Relaxed crystal structures

Fe5Si3 (P63/mcm), relaxed in r2SCAN:
{"group": "P6_3/mcm", "cell": {"a": 6.72, "c": 4.671}, "sites": [["Fe", "4d", "1/3", "2/3", 0], ["Fe", "6g", 0.2343, 0, 0.25], ["Si", "6g", 0.6011, 0, 0.25]]}

Fe2VSe3 (P21/m), relaxed in r2SCAN:
{"group": "P2_1/m", "cell": {"a": 7.413, "b": 3.625, "c": 9.78, "beta": 102.52}, "sites": [["Fe", "2e", 0.0505, 0.25, 0.4374], ["Fe", "2e", 0.6147, 0.25, 0.0907], ["V", "2e", 0.2282, 0.25, 0.7091], ["Se", "2e", 0.5636, 0.25, 0.8364], ["Se", "2e", 0.7193, 0.25, 0.4748], ["Se", "2e", 0.938, 0.25, 0.1816]]}

Fe2VSe3 (Cmcm), relaxed in r2SCAN:
{"group": "Cmcm", "cell": {"a": 3.773, "b": 6.692, "c": 17.16}, "sites": [["Fe", "8f", 0, 0.0162, 0.1742], ["V", "4a", 0, 0, 0], ["Se", "4c", 0, 0.3404, 0.25], ["Se", "8f", 0, 0.3312, 0.5849]]}

VMnFe4Si2 (R-3m), relaxed in r2SCAN:
{"group": "R-3m", "cell": {"a": 3.938, "c": 19.319}, "sites": [["V", "3a", 0, 0, 0], ["Mn", "3b", 0, 0, 0.5], ["Fe", "6c", 0, 0, 0.1216], ["Fe", "6c", 0, 0, 0.3731], ["Si", "6c", 0, 0, 0.2476]]}

VMnFe4Si2 (P4/mmm), relaxed in r2SCAN:
{"group": "P4/mmm", "cell": {"a": 3.966, "c": 5.681}, "sites": [["V", "1a", 0, 0, 0], ["Mn", "1d", 0.5, 0.5, 0.5], ["Si", "1c", 0.5, 0.5, 0], ["Si", "1b", 0, 0, 0.5], ["Fe", "4i", 0, 0.5, 0.2504]]}
